Relaxed structures from a DFT study of these cases:
- a 2-atom Sb cluster on α-cristobalite SiO2(101) with 4.9 F per nm²
- a single Sb adatom on α-cristobalite SiO2(101) with 4.9 F per nm²
- a 3-atom Sb cluster on α-cristobalite SiO2(101) with 4.9 F per nm²
- a 4-atom Sb cluster on α-cristobalite SiO2(101) with 4.9 F per nm²
- a 5-atom Sb cluster on α-cristobalite SiO2(101) with 4.9 F per nm²
- a 6-atom Sb cluster on α-cristobalite SiO2(101) with 4.9 F per nm²

They can include metastable forms and reference structures, such as a clean host or a free molecule. Learned potentials proposed many of the starting structures, and made any amorphous part.

A slab (F8H8O56Sb3Si32, net moment 1 μB), relaxed in r2SCAN+rVV10 with the first 40 atoms held:
107
Lattice="12.8567 0 0 -2.0524 12.6918 0 0 0 26.7" pbc="T T F"
H 7.08 2.814 2
H 3.353 5.987 2
H -0.375 9.16 2
H 8.755 12.333 2
H 1.73 0.184 2.474
H 10.859 3.357 2.474
H 7.132 6.53 2.474
H 3.405 9.703 2.474
O 5.86 1.102 3.332
O 2.133 4.275 3.332
O 11.262 7.448 3.332
O 7.535 10.621 3.332
Si 6.589 2.542 3.355
Si 2.862 5.715 3.355
Si -0.866 8.888 3.355
Si 8.264 12.061 3.355
Si 2.254 0.294 3.843
O 9.267 0.518 3.774
Si 11.383 3.467 3.843
O 5.539 3.691 3.774
Si 7.656 6.64 3.843
O 1.812 6.864 3.774
Si 3.929 9.813 3.843
O 10.941 10.037 3.774
O 0 2.816 3.898
O 9.129 5.989 3.898
O 5.402 9.162 3.898
O 1.675 12.335 3.898
Si 5.232 0.017 4.345
O 2.383 1.84 4.29
Si 1.505 3.19 4.345
O 11.512 5.013 4.29
Si 10.634 6.363 4.345
O 7.785 8.186 4.29
Si 6.907 9.536 4.345
O 4.058 11.359 4.29
O 7.806 2.578 4.414
O 4.078 5.75 4.414
O 0.351 8.923 4.414
O 9.48 12.096 4.414
Si 9.103 1.719 4.846
Si 5.378 4.892 4.846
Si 1.649 8.065 4.845
Si 10.778 11.238 4.845
O 10.408 2.673 4.866
O 6.68 5.849 4.865
O 2.953 9.019 4.866
O -0.774 12.192 4.866
O 5.258 0.645 5.835
O 1.534 3.817 5.835
O 10.667 6.998 5.831
O 6.937 10.166 5.833
O 8.898 1.126 6.331
O 5.19 4.298 6.332
O 1.445 7.47 6.33
O 10.574 10.642 6.33
Si 4.704 0.372 7.325
O 0.232 2.106 7.315
Si 0.973 3.541 7.322
O 9.366 5.276 7.29
Si 10.104 6.713 7.315
O 5.626 8.461 7.312
Si 6.377 9.892 7.32
O 1.91 11.629 7.324
O 3.657 1.528 7.737
O -0.072 4.7 7.728
O 9.056 7.867 7.729
O 5.335 11.053 7.728
Si 9.509 1.277 7.821
Si 5.787 4.458 7.828
Si 2.05 7.622 7.822
Si -1.675 10.793 7.821
O 10.979 0.614 7.887
O 7.258 3.802 7.919
O 3.52 6.961 7.893
O -0.204 10.134 7.89
O 9.657 2.831 8.237
O 5.927 6.016 8.234
O 2.197 9.176 8.238
O -1.531 12.346 8.239
Si 12.486 0.989 8.307
Si 8.775 4.172 8.306
Si 5.027 7.345 8.306
Si 1.303 10.51 8.311
O 5.919 0.413 8.385
O 2.18 3.578 8.39
O 11.313 6.75 8.384
O 7.589 9.923 8.384
O 8.529 0.5 8.833
Si 3.492 2.737 8.796
O 4.783 3.69 8.82
Si -0.237 5.903 8.793
O 1.063 6.85 8.832
Si 8.895 9.073 8.792
O 10.196 10.016 8.83
Si 5.171 12.255 8.795
F 12.522 1.556 9.773
F 8.871 4.773 9.757
F 5.065 7.918 9.77
F 1.338 11.072 9.779
F 3.294 2.154 10.237
F -0.441 5.314 10.23
F 8.687 8.483 10.229
F 4.965 11.655 10.229
Sb 6.886 2.41 11.78
Sb 6.143 5.166 12.074
Sb 6.927 3.669 14.172

A slab (F8H8O56Sb3Si32, net moment 1 μB), relaxed in PBEsol with the first 40 atoms held:
107
Lattice="12.8567 0 0 -2.0524 12.6918 0 0 0 26.7" pbc="T T F"
H 7.08 2.814 2
H 3.353 5.987 2
H -0.375 9.16 2
H 8.755 12.333 2
H 1.73 0.184 2.474
H 10.859 3.357 2.474
H 7.132 6.53 2.474
H 3.405 9.703 2.474
O 5.86 1.102 3.332
O 2.133 4.275 3.332
O 11.262 7.448 3.332
O 7.535 10.621 3.332
Si 6.589 2.542 3.355
Si 2.862 5.715 3.355
Si -0.866 8.888 3.355
Si 8.264 12.061 3.355
Si 2.254 0.294 3.843
O 9.267 0.518 3.774
Si 11.383 3.467 3.843
O 5.539 3.691 3.774
Si 7.656 6.64 3.843
O 1.812 6.864 3.774
Si 3.929 9.813 3.843
O 10.941 10.037 3.774
O 0 2.816 3.898
O 9.129 5.989 3.898
O 5.402 9.162 3.898
O 1.675 12.335 3.898
Si 5.232 0.017 4.345
O 2.383 1.84 4.29
Si 1.505 3.19 4.345
O 11.512 5.013 4.29
Si 10.634 6.363 4.345
O 7.785 8.186 4.29
Si 6.907 9.536 4.345
O 4.058 11.359 4.29
O 7.806 2.578 4.414
O 4.078 5.75 4.414
O 0.351 8.923 4.414
O 9.48 12.096 4.414
Si 9.107 1.718 4.86
O 10.414 2.676 4.882
Si 5.379 4.891 4.858
O 6.686 5.848 4.882
Si 1.652 8.064 4.858
O 2.959 9.021 4.882
Si 10.781 11.237 4.858
O -0.768 12.194 4.882
O 5.259 0.636 5.848
O 1.538 3.816 5.845
O 10.662 6.988 5.845
O 6.939 10.156 5.846
O 8.909 1.139 6.36
O 5.174 4.305 6.355
O 1.445 7.476 6.354
O 10.575 10.65 6.354
Si 4.703 0.372 7.347
O 0.229 2.104 7.337
Si 0.978 3.542 7.34
O 9.352 5.277 7.337
Si 10.102 6.715 7.341
Si 6.376 9.891 7.342
O 5.62 8.458 7.351
O 1.895 11.63 7.36
O 3.657 1.542 7.748
O -0.074 4.706 7.745
O 5.327 11.061 7.731
O 9.055 7.88 7.751
Si 9.507 1.288 7.866
O 7.245 3.783 7.94
Si 5.777 4.461 7.857
O 3.517 6.951 7.936
Si 2.049 7.629 7.855
O -0.21 10.122 7.934
Si -1.677 10.802 7.855
O 10.978 0.617 7.951
O 9.658 2.842 8.305
O 5.936 6.016 8.285
O 2.207 9.183 8.287
O -1.516 12.356 8.286
O 5.913 0.422 8.421
Si 12.492 1.001 8.36
O 2.182 3.592 8.421
Si 8.753 4.177 8.361
O 11.31 6.759 8.42
Si 5.025 7.346 8.362
O 7.583 9.937 8.421
Si 1.297 10.514 8.365
Si 3.493 2.737 8.831
Si -0.237 5.903 8.825
Si 8.891 9.08 8.83
Si 5.166 12.248 8.825
O 8.521 0.506 8.878
O 4.789 3.696 8.88
O 1.062 6.858 8.877
O 10.193 10.033 8.877
F 12.559 1.586 9.827
F 8.8 4.774 9.824
F 5.062 7.91 9.836
F 1.33 11.073 9.842
F 3.284 2.142 10.274
F -0.446 5.304 10.269
F 8.685 8.486 10.274
F 4.95 11.63 10.257
Sb 9.93 0.104 12.614
Sb 7.753 1.945 12.555
Sb 10.32 2.767 12.696

A slab (F8H8O56Sb3Si32, net moment 1 μB), relaxed in rev-vdW-DF2 with the first 40 atoms held:
107
Lattice="12.8567 0 0 -2.0524 12.6918 0 0 0 26.7" pbc="T T F"
H 7.08 2.814 2
H 3.353 5.987 2
H -0.375 9.16 2
H 8.755 12.333 2
H 1.73 0.184 2.474
H 10.859 3.357 2.474
H 7.132 6.53 2.474
H 3.405 9.703 2.474
O 5.86 1.102 3.332
O 2.133 4.275 3.332
O 11.262 7.448 3.332
O 7.535 10.621 3.332
Si 6.589 2.542 3.355
Si 2.862 5.715 3.355
Si -0.866 8.888 3.355
Si 8.264 12.061 3.355
Si 2.254 0.294 3.843
O 9.267 0.518 3.774
Si 11.383 3.467 3.843
O 5.539 3.691 3.774
Si 7.656 6.64 3.843
O 1.812 6.864 3.774
Si 3.929 9.813 3.843
O 10.941 10.037 3.774
O 0 2.816 3.898
O 9.129 5.989 3.898
O 5.402 9.162 3.898
O 1.675 12.335 3.898
Si 5.232 0.017 4.345
O 2.383 1.84 4.29
Si 1.505 3.19 4.345
O 11.512 5.013 4.29
Si 10.634 6.363 4.345
O 7.785 8.186 4.29
Si 6.907 9.536 4.345
O 4.058 11.359 4.29
O 7.806 2.578 4.414
O 4.078 5.75 4.414
O 0.351 8.923 4.414
O 9.48 12.096 4.414
Si 9.106 1.715 4.866
O 10.416 2.675 4.892
Si 5.377 4.888 4.865
O 6.688 5.847 4.892
Si 1.65 8.061 4.864
O 2.961 9.02 4.892
Si 10.779 11.234 4.864
O -0.766 12.193 4.892
O 5.258 0.649 5.847
O 1.539 3.828 5.844
O 10.662 7.001 5.845
O 6.942 10.167 5.845
O 8.899 1.121 6.362
O 5.162 4.286 6.357
O 1.434 7.458 6.356
O 10.562 10.632 6.356
Si 4.682 0.369 7.338
O 0.221 2.089 7.303
Si 0.959 3.539 7.332
O 9.345 5.261 7.304
Si 10.082 6.712 7.333
O 5.614 8.44 7.32
Si 6.357 9.887 7.333
O 1.885 11.614 7.328
O 3.622 1.53 7.742
O -0.108 4.694 7.738
O 9.02 7.87 7.745
O 5.291 11.048 7.718
Si 9.502 1.264 7.87
O 7.243 3.751 7.935
Si 5.772 4.435 7.861
O 3.515 6.92 7.934
Si 2.045 7.605 7.859
O -0.213 10.09 7.932
Si -1.683 10.778 7.859
O 10.977 0.588 7.952
Si 12.497 0.986 8.342
O 9.665 2.824 8.302
Si 8.755 4.162 8.343
O 5.944 5.996 8.281
Si 5.029 7.329 8.345
O 2.214 9.165 8.283
Si 1.299 10.498 8.348
O -1.508 12.338 8.281
O 5.885 0.417 8.427
O 2.156 3.587 8.429
O 11.284 6.754 8.427
O 7.555 9.934 8.429
Si 3.467 2.724 8.835
Si -0.263 5.891 8.828
Si 8.865 9.069 8.835
Si 5.138 12.233 8.823
O 8.505 0.481 8.876
O 4.775 3.674 8.884
O 1.048 6.838 8.879
O 10.177 10.015 8.881
F 12.578 1.598 9.804
F 8.806 4.793 9.798
F 5.071 7.918 9.816
F 1.339 11.083 9.821
F 3.258 2.115 10.278
F -0.473 5.279 10.272
F 8.656 8.463 10.278
F 4.918 11.592 10.251
Sb 9.944 0.091 12.387
Sb 7.751 1.961 12.351
Sb 10.346 2.771 12.494

A slab (F8H8O56Sb3Si32, net moment 1 μB), relaxed in PBEsol with the first 40 atoms held:
107
Lattice="12.8567 0 0 -2.0524 12.6918 0 0 0 26.7" pbc="T T F"
H 7.08 2.814 2
H 3.353 5.987 2
H -0.375 9.16 2
H 8.755 12.333 2
H 1.73 0.184 2.474
H 10.859 3.357 2.474
H 7.132 6.53 2.474
H 3.405 9.703 2.474
O 5.86 1.102 3.332
O 2.133 4.275 3.332
O 11.262 7.448 3.332
O 7.535 10.621 3.332
Si 6.589 2.542 3.355
Si 2.862 5.715 3.355
Si -0.866 8.888 3.355
Si 8.264 12.061 3.355
Si 2.254 0.294 3.843
O 9.267 0.518 3.774
Si 11.383 3.467 3.843
O 5.539 3.691 3.774
Si 7.656 6.64 3.843
O 1.812 6.864 3.774
Si 3.929 9.813 3.843
O 10.941 10.037 3.774
O 0 2.816 3.898
O 9.129 5.989 3.898
O 5.402 9.162 3.898
O 1.675 12.335 3.898
Si 5.232 0.017 4.345
O 2.383 1.84 4.29
Si 1.505 3.19 4.345
O 11.512 5.013 4.29
Si 10.634 6.363 4.345
O 7.785 8.186 4.29
Si 6.907 9.536 4.345
O 4.058 11.359 4.29
O 7.806 2.578 4.414
O 4.078 5.75 4.414
O 0.351 8.923 4.414
O 9.48 12.096 4.414
Si 9.107 1.718 4.858
O 10.414 2.675 4.882
Si 5.379 4.891 4.859
O 6.686 5.849 4.882
Si 1.652 8.064 4.858
O 2.959 9.022 4.882
Si 10.781 11.237 4.858
O -0.768 12.194 4.882
O 5.261 0.637 5.847
O 1.536 3.812 5.846
O 10.666 6.989 5.844
O 6.935 10.159 5.846
O 8.904 1.133 6.355
O 5.179 4.304 6.356
O 1.448 7.475 6.354
O 10.577 10.648 6.353
Si 0.99 3.548 7.348
O 9.371 5.277 7.347
Si 10.115 6.717 7.344
Si 6.386 9.894 7.346
Si 4.717 0.377 7.351
O 0.247 2.109 7.367
O 5.638 8.456 7.361
O 1.914 11.633 7.373
O 3.669 1.543 7.755
O -0.062 4.711 7.752
O 9.063 7.879 7.753
O 5.333 11.054 7.754
O 10.991 0.608 7.92
Si 9.52 1.281 7.852
O 7.261 3.781 7.929
Si 5.792 4.459 7.854
O 3.53 6.949 7.924
Si 2.062 7.628 7.852
O -0.195 10.121 7.92
Si -1.665 10.799 7.851
O 9.674 2.834 8.29
O 5.95 6.013 8.284
O 2.222 9.182 8.283
O -1.504 12.352 8.284
O 5.935 0.434 8.417
Si 12.496 0.992 8.363
O 2.204 3.607 8.417
Si 8.769 4.169 8.36
O 11.328 6.772 8.416
Si 5.036 7.34 8.362
O 7.603 9.947 8.414
Si 1.309 10.511 8.365
Si 3.506 2.743 8.833
Si -0.225 5.911 8.831
Si 8.905 9.081 8.829
Si 5.181 12.256 8.833
O 8.547 0.499 8.876
O 4.81 3.693 8.883
O 1.079 6.861 8.88
O 10.212 10.028 8.878
F 12.523 1.544 9.843
F 8.81 4.75 9.829
F 5.061 7.897 9.84
F 1.329 11.058 9.846
F 3.29 2.154 10.277
F -0.437 5.32 10.275
F 8.69 8.494 10.274
F 4.964 11.662 10.275
Sb 6.722 2.5 12.164
Sb 9.542 2.07 12.439
Sb 8.1 3.27 14.354

A slab (F8H8O56Sb3Si32, net moment 1 μB), relaxed in rev-vdW-DF2 with the first 40 atoms held:
107
Lattice="12.8567 0 0 -2.0524 12.6918 0 0 0 26.7" pbc="T T F"
H 7.08 2.814 2
H 3.353 5.987 2
H -0.375 9.16 2
H 8.755 12.333 2
H 1.73 0.184 2.474
H 10.859 3.357 2.474
H 7.132 6.53 2.474
H 3.405 9.703 2.474
O 5.86 1.102 3.332
O 2.133 4.275 3.332
O 11.262 7.448 3.332
O 7.535 10.621 3.332
Si 6.589 2.542 3.355
Si 2.862 5.715 3.355
Si -0.866 8.888 3.355
Si 8.264 12.061 3.355
Si 2.254 0.294 3.843
O 9.267 0.518 3.774
Si 11.383 3.467 3.843
O 5.539 3.691 3.774
Si 7.656 6.64 3.843
O 1.812 6.864 3.774
Si 3.929 9.813 3.843
O 10.941 10.037 3.774
O 0 2.816 3.898
O 9.129 5.989 3.898
O 5.402 9.162 3.898
O 1.675 12.335 3.898
Si 5.232 0.017 4.345
O 2.383 1.84 4.29
Si 1.505 3.19 4.345
O 11.512 5.013 4.29
Si 10.634 6.363 4.345
O 7.785 8.186 4.29
Si 6.907 9.536 4.345
O 4.058 11.359 4.29
O 7.806 2.578 4.414
O 4.078 5.75 4.414
O 0.351 8.923 4.414
O 9.48 12.096 4.414
Si 9.105 1.715 4.864
O 10.416 2.674 4.892
Si 5.378 4.888 4.865
O 6.688 5.848 4.892
Si 1.65 8.061 4.865
O 2.961 9.021 4.892
Si 10.779 11.234 4.864
O -0.767 12.193 4.892
O 5.261 0.65 5.846
O 1.536 3.826 5.845
O 10.667 7.003 5.843
O 6.935 10.17 5.845
O 8.894 1.113 6.356
O 5.167 4.285 6.358
O 1.437 7.456 6.356
O 10.566 10.629 6.356
Si 4.697 0.372 7.343
O 0.237 2.092 7.332
Si 0.968 3.544 7.339
O 9.362 5.261 7.308
Si 10.094 6.713 7.334
O 5.629 8.438 7.33
Si 6.365 9.888 7.339
O 1.905 11.616 7.34
O 3.633 1.53 7.748
O -0.099 4.698 7.745
O 9.028 7.867 7.745
O 5.296 11.04 7.746
O 10.989 0.578 7.92
Si 9.515 1.257 7.856
O 7.258 3.75 7.926
Si 5.787 4.434 7.858
O 3.527 6.917 7.924
Si 2.056 7.603 7.856
O -0.198 10.089 7.919
Si -1.67 10.774 7.855
Si 12.5 0.976 8.345
O 9.681 2.818 8.282
Si 8.771 4.155 8.338
O 5.957 5.994 8.28
Si 5.038 7.323 8.346
O 2.228 9.163 8.279
Si 1.311 10.494 8.348
O -1.497 12.333 8.279
O 5.907 0.427 8.425
O 2.175 3.601 8.424
O 11.299 6.765 8.423
O 7.575 9.941 8.422
Si 3.478 2.73 8.834
Si -0.253 5.897 8.834
Si 8.878 9.068 8.832
Si 5.155 12.241 8.835
O 8.532 0.474 8.874
O 4.792 3.672 8.883
O 1.062 6.839 8.883
O 10.195 10.008 8.88
F 12.539 1.555 9.822
F 8.825 4.771 9.799
F 5.07 7.905 9.821
F 1.339 11.068 9.826
F 3.261 2.127 10.279
F -0.468 5.291 10.277
F 8.663 8.465 10.276
F 4.939 11.632 10.277
Sb 6.75 2.507 12.009
Sb 9.595 2.062 12.286
Sb 8.149 3.287 14.207

A slab (F8H8O56Sb4Si32), relaxed in r2SCAN+rVV10 with the first 40 atoms held:
108
Lattice="12.8567 0 0 -2.0524 12.6918 0 0 0 26.7" pbc="T T F"
H 7.08 2.814 2
H 3.353 5.987 2
H -0.375 9.16 2
H 8.755 12.333 2
H 1.73 0.184 2.474
H 10.859 3.357 2.474
H 7.132 6.53 2.474
H 3.405 9.703 2.474
O 5.86 1.102 3.332
O 2.133 4.275 3.332
O 11.262 7.448 3.332
O 7.535 10.621 3.332
Si 6.589 2.542 3.355
Si 2.862 5.715 3.355
Si -0.866 8.888 3.355
Si 8.264 12.061 3.355
Si 2.254 0.294 3.843
O 9.267 0.518 3.774
Si 11.383 3.467 3.843
O 5.539 3.691 3.774
Si 7.656 6.64 3.843
O 1.812 6.864 3.774
Si 3.929 9.813 3.843
O 10.941 10.037 3.774
O 0 2.816 3.898
O 9.129 5.989 3.898
O 5.402 9.162 3.898
O 1.675 12.335 3.898
Si 5.232 0.017 4.345
O 2.383 1.84 4.29
Si 1.505 3.19 4.345
O 11.512 5.013 4.29
Si 10.634 6.363 4.345
O 7.785 8.186 4.29
Si 6.907 9.536 4.345
O 4.058 11.359 4.29
O 7.806 2.578 4.414
O 4.078 5.75 4.414
O 0.351 8.923 4.414
O 9.48 12.096 4.414
Si 9.104 1.719 4.845
Si 5.376 4.892 4.846
Si 1.65 8.066 4.845
Si 10.778 11.238 4.846
O 10.408 2.673 4.866
O 6.68 5.846 4.865
O 2.954 9.021 4.866
O -0.775 12.193 4.866
O 5.262 0.644 5.835
O 1.535 3.819 5.834
O 10.663 6.989 5.835
O 6.943 10.173 5.83
O 8.9 1.125 6.331
O 5.173 4.299 6.332
O 1.453 7.476 6.331
O 10.574 10.647 6.332
Si 4.701 0.366 7.322
O 0.229 2.097 7.295
Si 0.97 3.534 7.318
O 9.347 5.276 7.299
Si 10.097 6.708 7.319
O 5.632 8.452 7.277
Si 6.377 9.887 7.313
O 1.903 11.624 7.309
O 3.66 1.526 7.736
O -0.083 4.684 7.727
O 9.054 7.868 7.726
O 5.332 11.042 7.729
Si 9.501 1.277 7.824
Si 5.773 4.455 7.826
Si 2.049 7.625 7.827
Si -1.681 10.795 7.827
O 10.971 0.618 7.903
O 7.24 3.789 7.906
O 3.523 6.972 7.907
O -0.21 10.138 7.902
O 9.642 2.832 8.241
O 5.923 6.01 8.237
O -1.539 12.348 8.247
Si 12.483 0.995 8.305
Si 8.752 4.168 8.306
Si 5.038 7.35 8.291
O 2.189 9.178 8.251
Si 1.299 10.515 8.311
O 5.908 0.396 8.392
O 2.174 3.567 8.391
O 11.3 6.73 8.392
O 7.58 9.912 8.388
O 8.514 0.503 8.832
Si 3.488 2.732 8.799
O 4.783 3.685 8.834
Si -0.243 5.889 8.791
O 1.053 6.838 8.811
Si 8.891 9.069 8.794
O 10.186 10.02 8.831
Si 5.166 12.244 8.796
F 5.121 7.963 9.738
F 12.533 1.582 9.762
F 8.806 4.749 9.765
F 1.344 11.11 9.766
F 3.292 2.139 10.235
F -0.439 5.298 10.228
F 8.688 8.478 10.231
F 4.967 11.649 10.232
Sb 1.168 8.222 12.102
Sb 3.275 6.339 12.186
Sb 3.699 8.976 13.084
Sb 2.06 7.204 14.577

A slab (F8H8O56Sb4Si32), relaxed in r2SCAN+rVV10 with the first 40 atoms held:
108
Lattice="12.8567 0 0 -2.0524 12.6918 0 0 0 26.7" pbc="T T F"
H 7.08 2.814 2
H 3.353 5.987 2
H -0.375 9.16 2
H 8.755 12.333 2
H 1.73 0.184 2.474
H 10.859 3.357 2.474
H 7.132 6.53 2.474
H 3.405 9.703 2.474
O 5.86 1.102 3.332
O 2.133 4.275 3.332
O 11.262 7.448 3.332
O 7.535 10.621 3.332
Si 6.589 2.542 3.355
Si 2.862 5.715 3.355
Si -0.866 8.888 3.355
Si 8.264 12.061 3.355
Si 2.254 0.294 3.843
O 9.267 0.518 3.774
Si 11.383 3.467 3.843
O 5.539 3.691 3.774
Si 7.656 6.64 3.843
O 1.812 6.864 3.774
Si 3.929 9.813 3.843
O 10.941 10.037 3.774
O 0 2.816 3.898
O 9.129 5.989 3.898
O 5.402 9.162 3.898
O 1.675 12.335 3.898
Si 5.232 0.017 4.345
O 2.383 1.84 4.29
Si 1.505 3.19 4.345
O 11.512 5.013 4.29
Si 10.634 6.363 4.345
O 7.785 8.186 4.29
Si 6.907 9.536 4.345
O 4.058 11.359 4.29
O 7.806 2.578 4.414
O 4.078 5.75 4.414
O 0.351 8.923 4.414
O 9.48 12.096 4.414
Si 9.104 1.72 4.845
Si 5.376 4.891 4.846
Si 1.649 8.064 4.846
Si 10.778 11.237 4.846
O 10.409 2.674 4.868
O 6.68 5.847 4.867
O 2.953 9.02 4.868
O -0.774 12.193 4.867
O 5.263 0.644 5.835
O 1.535 3.819 5.834
O 10.671 7.003 5.829
O 6.936 10.165 5.834
O 8.901 1.13 6.331
O 5.176 4.298 6.333
O 1.448 7.469 6.332
O 10.577 10.644 6.332
Si 4.718 0.367 7.328
O 0.262 2.1 7.329
Si 0.991 3.541 7.327
O 9.386 5.263 7.275
Si 10.113 6.707 7.314
O 5.643 8.444 7.316
Si 6.385 9.88 7.323
O 1.923 11.624 7.329
O 3.674 1.524 7.745
O -0.063 4.689 7.742
O 9.059 7.852 7.737
O 5.334 11.03 7.739
Si 9.519 1.276 7.819
Si 5.793 4.452 7.821
Si 2.06 7.62 7.822
Si -1.667 10.788 7.822
O 10.993 0.623 7.879
O 7.263 3.792 7.887
O 3.529 6.955 7.89
O -0.195 10.13 7.881
O 9.658 2.829 8.248
O 5.935 6.004 8.242
O 2.207 9.174 8.238
O -1.522 12.339 8.247
Si 12.499 0.986 8.313
Si 8.774 4.17 8.29
Si 5.035 7.334 8.311
Si 1.31 10.506 8.313
O 5.937 0.409 8.385
O 2.209 3.591 8.383
O 11.323 6.743 8.381
O 7.602 9.918 8.383
O 8.553 0.472 8.82
Si 3.508 2.736 8.798
O 4.813 3.675 8.835
Si -0.227 5.9 8.799
O 1.075 6.844 8.832
Si 8.904 9.064 8.794
O 10.21 10.002 8.829
Si 5.185 12.243 8.797
F 8.832 4.798 9.732
F 12.524 1.553 9.78
F 5.071 7.904 9.776
F 1.341 11.069 9.78
F 3.296 2.154 10.239
F -0.439 5.314 10.237
F 8.693 8.481 10.234
F 4.973 11.656 10.235
Sb 6.691 2.355 11.839
Sb 9.488 2.134 12.206
Sb 8.097 4.344 13.261
Sb 7.74 1.776 14.39

A slab (F8H8O56Sb4Si32), relaxed in r2SCAN+rVV10 with the first 40 atoms held:
108
Lattice="12.8567 0 0 -2.0524 12.6918 0 0 0 26.7" pbc="T T F"
H 7.08 2.814 2
H 3.353 5.987 2
H -0.375 9.16 2
H 8.755 12.333 2
H 1.73 0.184 2.474
H 10.859 3.357 2.474
H 7.132 6.53 2.474
H 3.405 9.703 2.474
O 5.86 1.102 3.332
O 2.133 4.275 3.332
O 11.262 7.448 3.332
O 7.535 10.621 3.332
Si 6.589 2.542 3.355
Si 2.862 5.715 3.355
Si -0.866 8.888 3.355
Si 8.264 12.061 3.355
Si 2.254 0.294 3.843
O 9.267 0.518 3.774
Si 11.383 3.467 3.843
O 5.539 3.691 3.774
Si 7.656 6.64 3.843
O 1.812 6.864 3.774
Si 3.929 9.813 3.843
O 10.941 10.037 3.774
O 0 2.816 3.898
O 9.129 5.989 3.898
O 5.402 9.162 3.898
O 1.675 12.335 3.898
Si 5.232 0.017 4.345
O 2.383 1.84 4.29
Si 1.505 3.19 4.345
O 11.512 5.013 4.29
Si 10.634 6.363 4.345
O 7.785 8.186 4.29
Si 6.907 9.536 4.345
O 4.058 11.359 4.29
O 7.806 2.578 4.414
O 4.078 5.75 4.414
O 0.351 8.923 4.414
O 9.48 12.096 4.414
Si 9.103 1.718 4.846
Si 5.376 4.892 4.846
Si 1.649 8.065 4.846
Si 10.779 11.238 4.846
O 10.408 2.673 4.866
O 6.68 5.847 4.866
O 2.954 9.019 4.865
O -0.774 12.193 4.866
O 5.264 0.654 5.83
O 1.538 3.818 5.833
O 10.662 6.99 5.835
O 6.937 10.165 5.834
O 8.899 1.123 6.33
O 5.172 4.297 6.331
O 1.449 7.476 6.333
O 10.58 10.645 6.333
Si 4.702 0.368 7.314
O 0.228 2.111 7.313
Si 0.974 3.544 7.318
O 9.36 5.286 7.325
Si 10.108 6.718 7.326
O 5.645 8.453 7.323
Si 6.382 9.891 7.323
O 1.914 11.62 7.287
O 3.653 1.522 7.73
O -0.073 4.703 7.715
O 9.066 7.88 7.735
O 5.335 11.047 7.731
Si 9.505 1.278 7.822
Si 5.779 4.447 7.822
Si 2.055 7.627 7.826
Si -1.67 10.803 7.825
O 10.975 0.616 7.893
O 7.25 3.788 7.893
O 3.528 6.971 7.896
O -0.2 10.146 7.902
O 9.652 2.832 8.236
O 5.924 6 8.241
O 2.197 9.181 8.245
O -1.528 12.358 8.238
Si 12.483 0.997 8.307
Si 8.758 4.165 8.311
Si 5.037 7.338 8.313
Si 1.312 10.523 8.304
O 5.911 0.404 8.383
O 2.185 3.578 8.384
O 11.322 6.754 8.388
O 7.595 9.934 8.386
O 8.517 0.507 8.833
Si 3.49 2.728 8.793
O 4.792 3.672 8.83
Si -0.23 5.899 8.79
O 1.076 6.833 8.825
Si 8.9 9.086 8.796
O 10.197 10.034 8.834
Si 5.166 12.252 8.794
F 1.378 11.146 9.746
F 12.52 1.567 9.772
F 8.794 4.726 9.779
F 5.082 7.903 9.78
F 3.284 2.14 10.23
F -0.436 5.282 10.215
F 8.693 8.499 10.235
F 4.96 11.66 10.23
Sb -0.693 8.843 11.817
Sb 2.083 8.353 12.058
Sb 0.23 6.733 13.439
Sb 0.645 9.413 14.235
